Relaxed surfaces of ZrSc2O4 (Cmcm)

Miller indices refer to the conventional cell with roughly a = 3.1 Å, b = 10.2 Å, c = 10.2 Å. A slab's termination, or an adsorbate's site, needn't be the most stable one. Unless it was free, the lattice is the bulk crystal's, which may come from another functional.

A (001) slab (32 O, 16 Sc and 8 Zr atoms, net moment 5.6 μB), relaxed in r2SCAN with the first 32 atoms held:
56
Lattice="3.0753 0 0 0 10.3678 0 0 0 35.0135" pbc="T T F"
Zr 0 1.413 12.503
O 0 5.071 12.503
Zr 1.538 6.596 12.503
O 1.538 10.254 12.503
O 1.538 2.334 13.846
O 0 7.518 13.846
Sc 0 3.858 14.215
Sc 1.538 9.042 14.215
O 0 0 15.005
O 1.538 5.184 15.005
Sc 1.538 1.326 15.795
Sc 0 6.51 15.795
O 0 2.85 16.164
O 1.538 8.034 16.164
O 1.538 0.113 17.507
Zr 1.538 3.771 17.507
O 0 5.297 17.507
Zr 0 8.955 17.507
O 0 2.85 18.849
O 1.538 8.034 18.849
Sc 1.538 1.326 19.218
Sc 0 6.51 19.218
O 0 0 20.008
O 1.538 5.184 20.008
Sc 0 3.858 20.799
Sc 1.538 9.042 20.799
O 1.538 2.334 21.167
O 0 7.518 21.167
Zr 0 1.413 22.51
O 0 5.071 22.51
Zr 1.538 6.596 22.51
O 1.538 10.254 22.51
O 1.538 0.209 7.521
Zr 0 9.182 7.762
O 0 2.731 8.95
O 1.538 8.045 8.9
Sc 1.538 1.489 9.089
Sc 0 6.571 9.324
O 0 10.318 9.915
O 1.538 5.283 10.043
Sc 0 3.861 10.669
Sc 1.538 9.058 10.808
O 1.538 2.348 11.191
O 0 7.571 11.182
O 1.538 2.387 23.832
O 0 7.532 23.823
Sc 0 3.874 24.205
Sc 1.538 9.045 24.344
O 0 0.099 24.971
O 1.538 5.134 25.098
Sc 1.538 1.387 25.689
Sc 0 6.673 25.924
O 0 2.861 26.113
O 1.538 7.915 26.064
Zr 1.538 3.998 27.251
O 0 5.393 27.492

A (001) slab (16 O, 8 Sc and 4 Zr atoms, net moment 2.4 μB), relaxed in r2SCAN with the first 14 atoms held:
28
Lattice="3.0753 0 0 1.5376 5.1839 0 0 0 33.6707" pbc="T T F"
Zr 3.075 1.413 12.503
O 3.075 5.071 12.503
O 1.538 2.334 13.846
Sc 3.075 3.858 14.215
O 0 0 15.005
Sc 1.538 1.326 15.795
O 3.075 2.85 16.164
O 1.538 0.113 17.507
Zr 1.538 3.771 17.507
O 3.075 2.85 18.849
Sc 1.538 1.326 19.218
O 0 0 20.008
Sc 3.075 3.858 20.799
O 1.538 2.334 21.167
O 1.538 0.16 7.615
Zr 1.538 3.904 7.558
O 3.075 2.787 8.702
Sc 1.538 1.32 9.266
O 3.075 0.089 10.19
Sc 3.075 3.877 10.838
O 1.538 2.387 11.153
O 3.075 5.094 22.481
Zr 3.075 1.438 22.603
O 1.538 2.557 23.811
Sc 3.075 4.018 24.297
O 3.075 0.338 24.789
Sc 1.538 1.656 25.696
O 3.075 2.865 26.052

A (023) slab (32 O, 16 Sc and 8 Zr atoms, net moment 5.4 μB), relaxed in r2SCAN with the first 24 atoms held:
56
Lattice="3.0753 0 0 1.5376 18.493 0 0 0 25.9318" pbc="T T F"
O 1.538 7.27 10.945
O 1.538 10.055 11.14
Zr 3.075 17.603 11.644
Sc 3.075 2.339 11.687
Sc 1.538 5.324 11.728
Sc 3.075 11.536 11.655
O 1.538 13.078 11.708
Zr 3.075 8.553 11.771
Sc 3.075 14.621 11.76
O 1.538 16.102 12.275
O 3.075 0.394 12.47
O 1.538 3.421 12.822
O 3.075 6.011 13.11
O 1.538 8.602 13.399
O 3.075 11.629 13.75
O 3.075 14.414 13.945
Zr 3.075 3.47 14.45
Sc 1.538 6.699 14.492
Sc 3.075 9.684 14.533
Sc 1.538 15.895 14.46
O 3.075 17.438 14.513
Sc 3.075 0.487 14.566
Zr 1.538 12.912 14.576
O 1.538 1.968 15.08
O 1.538 15.431 7.786
O 3.075 18.471 7.971
O 3.075 2.923 8.238
O 3.075 5.782 8.39
Sc 3.075 16.475 8.513
Sc 3.075 0.919 8.815
Zr 1.538 13.52 8.811
Zr 1.538 4.182 8.932
Sc 1.538 7.178 8.894
O 3.075 8.76 8.897
Sc 1.538 10.296 9.035
O 3.075 11.855 9.411
O 3.075 14.709 9.801
O 1.538 17.475 10.025
O 1.538 1.589 10.392
O 3.075 4.262 10.605
O 1.538 4.762 15.333
O 3.075 7.762 15.62
O 1.538 10.423 15.843
O 3.075 13.028 16.173
O 1.538 15.907 16.525
O 3.075 0.26 16.766
Sc 1.538 1.77 17.208
Zr 1.538 7.846 17.294
Zr 3.075 17.21 17.318
O 3.075 3.277 17.442
Sc 1.538 4.858 17.367
Sc 3.075 11.081 17.415
Sc 1.538 13.97 17.454
O 3.075 6.26 17.85
O 3.075 9.103 18.004
O 1.538 12.06 18.223

A (110) slab (32 O, 16 Sc and 8 Zr atoms, net moment 0.3 μB), relaxed in r2SCAN with the first 24 atoms held:
56
Lattice="5.4071 0 0 0 10.0067 0 0 0 26.7932" pbc="T T F"
O 1.858 6.162 11.259
O 1.858 8.848 11.259
Sc 2.824 0.79 11.545
Sc 2.824 4.213 11.545
O 3.987 2.502 11.89
O 4.204 7.505 11.955
Sc 5.366 5.793 12.299
Sc 5.366 9.217 12.299
O 0.926 1.159 12.586
O 0.926 3.844 12.586
Zr 2.304 7.505 12.995
O 3.658 0 13.397
O 3.658 5.003 13.397
Zr 5.012 2.502 13.798
O 0.983 6.162 14.207
O 0.983 8.848 14.207
Sc 1.95 0.79 14.494
Sc 1.95 4.213 14.494
O 3.112 2.502 14.839
O 3.33 7.505 14.903
Sc 4.492 5.793 15.248
Sc 4.492 9.217 15.248
O 0.052 1.159 15.535
O 0.052 3.844 15.535
O 0.147 4.486 7.74
Zr 1.006 2.621 8.032
Sc 3.537 0.793 8.439
Sc 3.708 4.251 8.56
O 2.66 8.941 8.573
O 2.818 6.127 8.705
O 4.567 2.408 9.171
Sc 0.914 5.683 9.237
O 5.346 7.49 9.267
Sc 0.808 9.367 9.264
O 1.734 1.233 9.736
O 1.888 3.814 9.726
Zr 3.419 7.646 9.912
O 4.696 4.803 10.501
O 4.457 9.895 10.454
Zr 0.402 2.616 10.852
Zr 1.507 7.619 15.941
O 2.859 4.892 16.339
O 2.62 9.806 16.292
Zr 3.897 2.642 16.881
O 0.175 6.236 17.057
O 0.021 8.817 17.067
O 1.97 2.486 17.526
Sc 1.101 4.364 17.53
Sc 0.996 0.68 17.556
O 2.75 7.412 17.622
O 4.498 1.124 18.088
O 4.656 3.937 18.221
Sc 3.608 9.255 18.233
Sc 3.779 5.797 18.355
Zr 0.903 7.624 18.761
O 1.762 9.49 19.053

A (130) slab (40 O, 20 Sc and 10 Zr atoms, net moment 5.8 μB), relaxed in r2SCAN with the first 26 atoms held:
70
Lattice="6.9391 0 0 0 10.0067 0 0 0 26.3362" pbc="T T F"
Sc 5.733 0.79 11.138
Sc 5.733 4.213 11.138
O 3.572 1.159 11.274
O 3.572 3.844 11.274
Zr 1.861 2.502 11.81
O 6.638 2.502 11.944
O 6.808 7.505 12.095
Zr 4.646 7.505 12.229
O 2.935 6.162 12.765
O 2.935 8.848 12.765
Sc 0.774 5.793 12.901
Sc 0.774 9.217 12.901
O 5.701 0 13.168
O 5.701 5.003 13.168
Sc 3.688 0.79 13.436
Sc 3.688 4.213 13.436
O 1.528 1.159 13.571
O 1.528 3.844 13.571
Zr 6.756 2.502 14.107
O 4.594 2.502 14.241
O 4.763 7.505 14.392
Zr 2.601 7.505 14.526
O 0.891 6.162 15.062
O 0.891 8.848 15.062
Sc 5.669 5.793 15.198
Sc 5.669 9.217 15.198
O 3.986 7.505 7.217
Zr 2.114 7.505 8.018
Sc 4.886 5.929 8.268
O 0.09 6.133 8.333
O 0.09 8.877 8.333
Sc 4.886 9.081 8.268
O 2.738 5.43 8.563
O 2.738 9.58 8.563
Sc 0.873 0.72 8.805
Sc 0.873 4.283 8.805
O 5.552 1.075 9.009
O 5.552 3.928 9.009
Zr 4.131 2.502 9.399
O 1.794 2.502 9.6
Zr 6.624 7.505 9.946
O 1.775 7.505 10.115
O 4.949 6.156 10.496
O 4.949 8.854 10.496
Sc 2.824 5.763 10.644
Sc 2.824 9.247 10.644
O 0.852 0.134 10.89
O 0.852 4.869 10.89
O 3.611 5.137 15.446
O 3.611 9.873 15.446
Sc 1.638 0.76 15.692
Sc 1.638 4.244 15.692
O 6.452 1.152 15.84
O 6.452 3.851 15.84
O 2.688 2.502 16.222
Zr 4.778 2.502 16.39
O 2.669 7.505 16.736
Zr 0.332 7.505 16.937
O 5.85 6.078 17.328
O 5.85 8.932 17.328
Sc 3.59 5.723 17.531
Sc 3.59 9.287 17.531
O 1.725 0.427 17.773
O 1.725 4.576 17.773
O 4.373 1.13 18.003
O 4.373 3.874 18.003
Sc 6.516 0.926 18.068
Sc 6.516 4.077 18.068
Zr 2.349 2.502 18.318
O 0.476 2.502 19.119
